Relaxed structures from a DFT study of one added water molecule (whole or as two hydroxyls) in amorphous In-Zn oxide (In:Zn = 1:1)

They can include metastable forms and reference structures, such as a clean host or a free molecule. Learned potentials proposed many of the starting structures, and made any amorphous part.

A periodic cell (H2In36O91Zn36), relaxed in r2SCAN:
165
Lattice="12.7732 0 0 0 12.7732 0 0 0 12.7732" pbc="T T T"
O 10.884 9.053 0.036
O 9.109 5.474 0.151
O 5.15 8.81 0.242
O 1.886 0.281 0.308
Zn 10.083 7.129 0.268
Zn 3.393 11.862 0.33
O 4.369 3.204 0.424
Zn 1.755 9.513 0.444
Zn 6.497 11.858 0.388
O 7.032 0.948 0.517
O 10.507 11.879 0.538
O 0.977 7.782 0.574
In 12.72 12.053 0.727
Zn 0.085 2.536 1.041
O 11.875 4.126 0.998
In 9.395 10.027 1.031
H 10.03 12.588 1.007
Zn 5.392 1.781 1.137
O 3.259 5.845 1.096
O 8.303 8.143 1.137
O 6.265 5.737 1.25
Zn 12.151 8.582 1.534
O 3.045 10.378 1.565
O 4.209 0.399 1.774
O 1.798 3.298 1.837
Zn 7.963 4.837 1.763
O 0.315 10.293 1.798
Zn 4.883 4.55 1.885
O 11.107 7.009 1.95
O 9.133 3.284 1.98
O 12.685 0.894 2.056
Zn 2.034 6.98 2.054
In 2.329 1.264 2.205
Zn 7.905 1.781 2.157
In 4.808 9.527 2.23
Zn 7.045 7.25 2.345
O 6.273 11.143 2.324
Zn 12.078 5.343 2.412
O 8.858 0.109 2.514
O 6.239 2.783 2.682
H 9.671 0.094 3.087
O 9.444 9.798 3.173
O 0.935 5.867 3.266
O 5.474 7.901 3.251
Zn 4.818 12.274 3.335
In 1.884 10.456 3.405
O 8.195 6.063 3.461
O 2.197 8.317 3.513
In 7.974 11.235 3.488
O 4.184 4.786 3.712
In 10.168 3.165 3.803
In 2.119 4.21 3.813
In 10.081 7.005 3.781
O 1.879 12.642 3.753
O 4 10.617 3.935
O 3.015 2.244 4.07
O 10.973 5.034 4.145
In 12.575 0.254 4.195
In 5.031 2.744 4.349
O 11.714 8.243 4.349
O 10.657 12.23 4.319
O 11.832 2.185 4.498
In 4.244 6.875 4.57
In 10.988 10.168 4.695
O 0.227 10.867 4.754
O 5 0.571 4.92
O 8.772 2.083 4.885
In 0.808 7.4 4.913
Zn 7.805 5.851 5.437
O 8.056 11.797 5.415
Zn 9.56 0.432 5.624
In 2.762 0.763 5.612
O 2.545 6.34 5.602
O 1.342 3.781 5.671
O 5.926 6.34 5.77
O 9.545 6.713 5.845
Zn 4.267 10.449 5.789
Zn 6.334 12.536 6.051
Zn 7.608 2.849 6.177
Zn 10.934 5.347 6.213
O 4.235 8.519 6.176
O 5.568 3.162 6.254
O 0.643 0.775 6.408
In 12.563 2.695 6.42
O 2.784 11.553 6.503
O 12.632 6.275 6.632
O 10.057 9.87 6.609
Zn 0.931 10.865 6.56
O 1.065 8.857 6.69
O 5.953 10.683 6.652
Zn 8.045 10.34 6.829
Zn 5.949 8.004 6.874
O 7.748 4.601 6.963
O 7.114 1.16 7.187
O 10.933 3.68 7.187
In 1.695 5.177 7.158
Zn 9.562 8.018 7.243
O 10.21 0.165 7.432
In 5.478 4.974 7.356
O 3.437 1.504 7.472
O 7.661 8.429 7.599
In 2.902 8.541 7.718
Zn 10.767 11.12 8.005
In 12.692 7.813 8.108
In 5.411 1.801 8.225
O 3.472 4.601 8.173
O 12.736 11.207 8.204
Zn 3.137 12.233 8.315
Zn 0.163 0.437 8.382
O 0.922 3.466 8.434
O 7.83 11.3 8.531
In 8.514 0.528 8.584
O 1.872 6.9 8.591
O 5.258 6.865 8.554
Zn 5.851 10.823 8.589
O 10.737 7.571 8.729
Zn 2.73 2.763 8.759
O 4.953 12.493 8.841
Zn 10.561 2.88 8.913
Zn 7.902 4.147 8.892
O 5.931 3.736 9.034
O 3.084 10.071 9.085
O 8.749 2.478 9.374
In 7.119 7.629 9.548
O 1.757 0.025 9.577
O 11.841 1.511 9.606
In 3.535 6.082 9.72
O 8.378 5.812 9.765
O 10.426 10.765 9.925
Zn 10.299 5.995 10.015
O 6.06 9.562 10.037
O 0.232 8.794 10.065
In 1.074 10.799 10.068
O 6.249 1.468 10.397
In 0.15 3.615 10.368
O 3.557 2.054 10.457
O 10.938 4.185 10.484
In 8.289 10.652 10.454
O 8.788 12.74 10.639
Zn 4.788 0.278 10.7
O 8.686 8.598 10.718
In 10.858 8.841 10.652
In 10.856 0.131 11.007
In 4.188 9.619 11.048
In 5.304 3.281 11.117
O 1.444 5.214 11.056
Zn 1.932 1.041 11.25
O 3.227 7.649 11.155
O 4.208 5.027 11.344
O 11.424 6.876 11.374
In 0.847 7.167 11.354
In 8.031 1.74 11.521
O 6.459 6.987 11.452
O 12.594 11.911 11.452
Zn 7.623 5.474 11.658
O 2.353 10.47 11.707
O 1.017 2.648 11.981
O 7.23 3.628 11.958
O 4.927 11.63 11.951
O 10.071 1.784 12.208
Zn 7.133 8.613 12.412
O 7.796 10.574 12.532
In 10.234 3.776 12.623
In 4.718 6.731 12.619
In 2.522 4.16 12.673

A periodic cell (H2In36O91Zn36), relaxed in HSE06:
165
Lattice="12.7732 0 0 0 12.7732 0 0 0 12.7732" pbc="T T T"
O 10.865 9.051 0.03
O 9.126 5.459 0.154
O 1.875 0.285 0.299
Zn 10.063 7.139 0.288
O 5.132 8.798 0.259
Zn 3.376 11.859 0.334
O 4.384 3.212 0.392
Zn 6.488 11.855 0.39
O 7.021 0.953 0.511
Zn 1.752 9.526 0.454
O 0.981 7.787 0.553
O 10.502 11.877 0.579
In 12.706 12.063 0.723
Zn 0.119 2.545 1.024
O 11.856 4.098 1.023
In 9.388 10.029 1.023
Zn 5.371 1.776 1.139
O 3.27 5.848 1.079
O 8.287 8.159 1.135
H 10.024 12.573 1.055
O 6.284 5.729 1.255
Zn 12.152 8.583 1.498
O 3.045 10.38 1.574
O 4.186 0.402 1.782
O 1.828 3.283 1.827
Zn 8.005 4.865 1.789
O 0.31 10.309 1.774
Zn 4.903 4.542 1.882
O 12.703 0.894 2.049
O 9.127 3.286 2.017
Zn 2.021 6.969 2.042
O 11.103 7.019 1.966
Zn 7.889 1.797 2.146
In 2.312 1.247 2.212
In 4.793 9.519 2.238
Zn 7.03 7.254 2.349
O 6.263 11.129 2.334
Zn 12.066 5.344 2.412
O 8.845 0.128 2.533
O 6.201 2.762 2.693
H 9.653 0.11 3.103
O 5.433 7.884 3.249
O 9.436 9.842 3.153
O 0.938 5.849 3.256
Zn 4.787 12.255 3.334
In 1.861 10.459 3.396
O 8.204 6.099 3.475
O 2.104 8.342 3.479
In 7.966 11.252 3.478
O 4.175 4.771 3.709
In 10.179 3.147 3.813
In 2.121 4.2 3.796
In 10.096 6.986 3.804
O 1.865 12.634 3.758
O 3.977 10.594 3.938
O 2.994 2.229 4.082
O 10.964 5.02 4.147
In 12.567 0.253 4.183
O 10.658 12.237 4.32
In 5.003 2.721 4.352
O 11.686 8.245 4.383
O 11.855 2.186 4.483
In 4.269 6.838 4.592
In 10.97 10.176 4.688
O 0.206 10.873 4.745
O 4.982 0.552 4.918
O 8.801 2.093 4.917
In 0.797 7.406 4.897
O 8.037 11.787 5.402
Zn 7.817 5.858 5.461
Zn 9.55 0.416 5.633
In 2.761 0.744 5.618
O 2.54 6.367 5.57
O 1.352 3.814 5.66
O 5.931 6.329 5.784
Zn 4.271 10.429 5.787
O 9.559 6.7 5.862
Zn 6.324 12.53 6.054
Zn 7.603 2.835 6.189
O 5.578 3.156 6.227
Zn 10.959 5.346 6.219
O 4.23 8.505 6.215
O 0.654 0.796 6.411
In 12.594 2.708 6.39
O 2.778 11.543 6.503
O 12.656 6.282 6.629
O 10.047 9.88 6.598
Zn 0.915 10.869 6.551
O 1.04 8.86 6.691
O 5.946 10.683 6.665
Zn 8.033 10.345 6.843
Zn 5.939 7.975 6.917
O 7.742 4.59 6.975
In 1.721 5.201 7.138
O 7.102 1.146 7.201
O 10.982 3.674 7.184
Zn 9.565 8.029 7.242
O 10.182 0.154 7.446
In 5.503 4.944 7.352
O 3.45 1.504 7.461
O 7.662 8.426 7.616
In 2.865 8.582 7.71
Zn 10.767 11.12 8.007
O 3.491 4.633 8.147
In 12.702 7.8 8.109
In 5.408 1.774 8.233
O 12.739 11.215 8.207
Zn 3.132 12.213 8.322
Zn 0.184 0.44 8.384
O 0.95 3.501 8.438
In 8.505 0.528 8.593
O 5.322 6.816 8.57
O 1.899 6.913 8.575
Zn 5.858 10.817 8.607
O 7.826 11.301 8.56
Zn 2.754 2.786 8.732
O 10.757 7.567 8.721
O 4.946 12.484 8.844
Zn 10.582 2.874 8.905
Zn 7.894 4.14 8.913
O 5.921 3.698 9.019
O 3.058 10.078 9.088
O 8.768 2.473 9.358
O 1.759 0.014 9.59
O 11.858 1.516 9.604
In 7.133 7.627 9.566
In 3.577 6.106 9.694
O 8.382 5.809 9.78
O 10.435 10.737 9.921
Zn 10.302 5.995 10.017
O 6.026 9.535 10.042
O 0.237 8.787 10.061
In 1.056 10.806 10.077
O 6.263 1.455 10.395
O 3.574 2.055 10.436
In 0.181 3.652 10.356
O 10.972 4.188 10.482
In 8.332 10.659 10.46
In 10.86 8.828 10.647
O 8.821 12.747 10.637
Zn 4.804 0.268 10.697
O 8.687 8.608 10.713
In 10.869 0.18 10.997
In 4.172 9.615 11.047
In 5.304 3.278 11.098
O 1.436 5.235 11.083
O 3.252 7.646 11.136
Zn 1.945 1.061 11.244
O 4.21 5.029 11.314
In 0.844 7.175 11.349
O 11.425 6.886 11.372
In 8.027 1.736 11.519
O 6.464 6.991 11.465
O 12.563 11.917 11.457
Zn 7.624 5.475 11.677
O 2.342 10.457 11.698
O 7.227 3.622 11.905
O 1.039 2.677 11.961
O 4.912 11.629 11.96
O 10.06 1.807 12.195
Zn 7.112 8.634 12.412
O 7.803 10.587 12.521
In 10.258 3.785 12.601
In 4.72 6.727 12.604
In 2.547 4.171 12.661

A periodic cell (H2In36O91Zn36), relaxed in r2SCAN:
165
Lattice="12.7732 0 0 0 12.7732 0 0 0 12.7732" pbc="T T T"
O 10.899 9.486 0.053
O 5.121 8.808 0.232
O 1.988 0.316 0.313
O 8.927 5.281 0.293
Zn 9.871 6.983 0.332
O 7.201 0.936 0.406
Zn 1.84 9.451 0.415
Zn 3.497 11.868 0.351
Zn 6.56 11.876 0.399
O 4.19 3.048 0.509
O 0.912 7.799 0.576
In 0.153 12.006 0.629
Zn 0.02 2.436 1.044
O 11.893 4.116 0.959
O 8.265 8.051 1.05
O 6.122 5.722 1.128
O 3.132 5.829 1.083
In 9.199 9.988 1.067
Zn 9.093 1.107 1.165
Zn 5.751 1.958 1.153
Zn 12.053 8.656 1.422
O 3.12 10.35 1.519
O 9.327 12.053 1.615
O 4.503 0.443 1.686
O 12.212 0.764 1.789
O 1.672 3.253 1.828
O 0.389 10.297 1.773
O 9.207 2.943 1.865
Zn 7.736 4.412 1.886
Zn 4.721 4.6 1.878
O 11.04 7.048 1.895
In 2.696 1.414 2.059
Zn 1.971 7.008 2.072
In 4.968 9.616 2.202
Zn 7.005 7.06 2.254
Zn 12.032 5.37 2.369
O 6.511 11.177 2.357
O 6.18 3.229 2.61
O 9.427 9.648 3.25
O 0.876 5.902 3.292
O 5.55 7.95 3.259
In 1.964 10.51 3.349
Zn 5.101 12.314 3.282
O 8.142 5.899 3.404
In 8.48 11.601 3.41
O 1.819 0 3.504
O 2.28 8.298 3.559
In 10.131 3.096 3.725
O 4.01 4.942 3.732
In 10.01 6.971 3.739
In 2.015 4.192 3.752
In 12.47 0.196 3.879
O 4.061 10.731 3.858
O 3.063 2.321 4.005
O 10.92 4.985 4.062
H 8.227 9.096 4.154
In 5.054 2.891 4.317
O 11.704 8.175 4.318
H 6.707 8.641 4.322
O 10.576 12.139 4.322
O 11.853 2.128 4.361
In 4.136 6.993 4.549
In 11.028 10.085 4.704
O 0.251 10.905 4.65
O 5.018 0.7 4.81
O 7.525 8.88 4.838
In 0.77 7.42 4.941
O 8.822 2.112 4.968
O 8.062 11.954 5.337
Zn 7.723 5.883 5.404
In 2.718 0.787 5.477
O 1.291 3.844 5.636
Zn 9.632 0.474 5.667
O 5.829 6.335 5.731
Zn 4.266 10.525 5.728
O 9.505 6.683 5.803
O 2.527 6.593 5.874
Zn 6.34 12.643 5.932
Zn 10.887 5.325 6.149
O 4.284 8.622 6.128
Zn 7.613 2.909 6.198
O 5.541 3.205 6.24
In 12.535 2.653 6.301
O 0.651 0.78 6.39
O 2.737 11.595 6.385
Zn 0.881 10.912 6.506
O 12.546 6.284 6.635
O 10.008 9.829 6.573
Zn 7.929 10.281 6.574
O 5.933 10.831 6.567
O 0.941 8.898 6.688
Zn 5.946 7.982 6.841
O 7.688 4.662 6.984
O 10.907 3.635 7.088
O 7.064 1.217 7.168
In 1.583 5.195 7.188
Zn 9.483 7.982 7.233
In 5.382 5.001 7.344
O 3.384 1.502 7.382
O 10.246 0.178 7.472
In 2.835 8.409 7.567
O 7.608 8.368 7.662
Zn 10.693 11.062 7.956
In 12.593 7.833 8.121
In 5.335 1.804 8.18
O 3.379 4.612 8.172
O 12.674 11.206 8.167
Zn 3.062 12.261 8.218
Zn 0.131 0.442 8.317
O 0.843 3.466 8.404
O 7.836 11.242 8.399
In 8.457 0.482 8.489
O 5.132 6.871 8.531
Zn 5.834 10.816 8.483
Zn 2.655 2.76 8.664
O 1.74 6.902 8.655
Zn 10.506 2.923 8.826
O 10.654 7.551 8.766
O 4.872 12.456 8.779
Zn 7.798 4.168 8.9
O 5.835 3.749 9.025
O 2.961 9.965 8.997
O 8.703 2.478 9.311
O 11.805 1.556 9.55
In 7.051 7.571 9.54
O 1.699 12.762 9.546
In 3.447 6.095 9.727
O 8.282 5.756 9.878
O 10.361 10.788 9.891
O 5.99 9.563 9.951
In 1.042 10.749 9.996
Zn 10.189 6.03 10.071
O 0.101 8.782 10.123
O 6.146 1.458 10.292
In 0.082 3.57 10.344
O 3.474 2.04 10.359
In 8.189 10.622 10.356
O 10.869 4.189 10.49
Zn 4.796 0.175 10.638
O 8.719 12.741 10.556
O 8.617 8.578 10.699
In 10.757 8.9 10.748
In 10.808 0.135 10.789
In 4.122 9.621 10.954
In 5.128 3.236 11.082
O 1.283 5.211 11.088
Zn 1.94 1.038 11.2
O 3.156 7.658 11.179
In 7.939 1.799 11.316
O 4.057 4.99 11.363
O 6.336 6.963 11.41
In 0.71 7.154 11.375
O 12.478 11.922 11.434
O 11.201 6.94 11.537
O 2.297 10.504 11.676
Zn 7.439 5.429 11.8
O 4.951 11.585 11.918
O 0.959 2.597 11.953
O 7.012 3.559 11.977
O 9.99 1.711 12.191
Zn 7.049 8.595 12.335
O 7.706 10.512 12.415
In 10.229 3.762 12.621
In 4.606 6.749 12.617
In 2.406 4.15 12.666

A periodic cell (H2In36O91Zn36), relaxed in HSE06:
165
Lattice="12.7732 0 0 0 12.7732 0 0 0 12.7732" pbc="T T T"
O 10.86 9.438 0.053
O 1.995 0.331 0.312
O 8.95 5.282 0.293
O 5.121 8.8 0.267
O 7.172 0.948 0.384
O 4.245 3.097 0.43
Zn 9.856 7.007 0.357
Zn 1.846 9.457 0.417
Zn 3.5 11.879 0.375
Zn 6.569 11.872 0.405
O 0.91 7.808 0.567
In 0.184 12.019 0.611
Zn 0.062 2.452 1.019
O 11.879 4.093 0.962
O 6.14 5.723 1.129
O 3.152 5.843 1.055
O 8.251 8.078 1.059
In 9.192 10.001 1.065
Zn 9.046 1.121 1.158
Zn 5.718 1.956 1.152
Zn 12.049 8.66 1.415
O 3.115 10.358 1.529
O 9.267 12.062 1.621
O 4.456 0.477 1.716
O 12.261 0.768 1.775
O 1.722 3.245 1.826
O 0.38 10.318 1.753
O 9.196 2.945 1.889
Zn 7.735 4.417 1.903
Zn 4.735 4.603 1.864
O 11.038 7.045 1.913
In 2.636 1.376 2.117
Zn 1.968 6.993 2.06
In 4.946 9.604 2.219
Zn 6.998 7.069 2.26
Zn 12.024 5.358 2.361
O 6.475 11.171 2.359
O 6.157 3.213 2.618
O 9.419 9.668 3.238
O 0.876 5.882 3.269
O 5.522 7.944 3.279
In 1.938 10.495 3.345
Zn 5.059 12.299 3.284
O 8.147 5.913 3.411
In 8.454 11.582 3.412
O 2.215 8.319 3.531
O 1.791 12.753 3.532
In 10.131 3.073 3.732
O 4.009 4.925 3.715
In 12.441 0.169 3.844
In 2.025 4.199 3.76
In 10.024 6.929 3.756
O 4.03 10.71 3.865
O 3.034 2.306 4.041
O 10.919 4.954 4.063
H 8.225 9.09 4.133
In 5.029 2.863 4.307
O 11.682 8.164 4.341
H 6.713 8.626 4.323
O 10.565 12.121 4.307
O 11.834 2.082 4.369
In 4.152 6.959 4.567
O 0.224 10.899 4.646
In 11.007 10.075 4.701
O 4.999 0.681 4.815
O 7.534 8.87 4.818
In 0.761 7.417 4.918
O 8.83 2.113 4.978
O 8.047 11.947 5.324
Zn 7.728 5.886 5.418
In 2.716 0.779 5.515
O 1.267 3.855 5.626
Zn 9.625 0.457 5.655
O 5.827 6.328 5.742
Zn 4.261 10.503 5.729
O 2.499 6.552 5.777
O 9.519 6.665 5.813
Zn 6.33 12.633 5.939
Zn 7.596 2.889 6.196
O 5.549 3.2 6.204
Zn 10.911 5.314 6.161
O 4.248 8.598 6.171
In 12.542 2.643 6.278
O 0.677 0.805 6.438
O 2.731 11.589 6.4
Zn 0.863 10.925 6.501
O 12.567 6.285 6.639
O 10.011 9.834 6.571
Zn 7.922 10.275 6.584
O 5.924 10.816 6.572
O 0.919 8.899 6.686
Zn 5.92 7.953 6.886
O 7.682 4.647 6.982
O 10.948 3.623 7.096
O 7.051 1.202 7.181
In 1.605 5.206 7.163
Zn 9.485 7.985 7.229
In 5.407 4.972 7.334
O 3.404 1.509 7.394
O 10.226 0.176 7.467
In 2.791 8.495 7.583
O 7.607 8.373 7.662
Zn 10.699 11.073 7.957
O 3.399 4.653 8.14
In 12.608 7.815 8.121
In 5.338 1.782 8.2
O 12.682 11.212 8.182
Zn 3.061 12.24 8.245
Zn 0.162 0.448 8.349
O 0.875 3.509 8.432
O 7.835 11.252 8.413
In 8.457 0.486 8.486
O 5.215 6.829 8.544
Zn 5.847 10.821 8.492
O 1.786 6.928 8.611
Zn 2.684 2.799 8.654
Zn 10.529 2.907 8.832
O 10.677 7.545 8.756
O 4.872 12.451 8.792
Zn 7.795 4.163 8.904
O 5.832 3.721 9.004
O 2.941 10.009 9.009
O 8.717 2.473 9.298
In 7.072 7.577 9.549
O 11.816 1.55 9.57
O 1.706 12.752 9.581
In 3.492 6.143 9.69
O 8.291 5.761 9.866
O 10.362 10.783 9.892
O 5.98 9.563 9.96
In 1.027 10.752 10.015
Zn 10.192 6.024 10.062
O 0.102 8.763 10.127
O 6.157 1.458 10.29
O 3.502 2.055 10.344
In 0.104 3.608 10.348
In 8.21 10.63 10.352
O 10.894 4.189 10.497
O 8.739 12.75 10.547
Zn 4.821 0.175 10.647
O 8.627 8.594 10.678
In 10.751 8.901 10.734
In 10.808 0.149 10.792
In 4.126 9.637 10.963
In 5.142 3.257 11.068
O 1.263 5.243 11.124
O 3.24 7.682 11.145
Zn 1.977 1.074 11.197
In 7.94 1.8 11.299
O 4.057 5.011 11.313
O 6.366 6.979 11.421
In 0.62 7.138 11.407
O 12.438 11.896 11.449
O 11.183 6.948 11.533
O 2.292 10.499 11.674
Zn 7.466 5.441 11.798
O 0.996 2.634 11.937
O 7.039 3.572 11.91
O 4.942 11.59 11.935
O 9.97 1.725 12.193
Zn 7.038 8.619 12.343
O 7.721 10.524 12.4
In 10.227 3.76 12.62
In 2.448 4.166 12.648
In 4.626 6.751 12.59
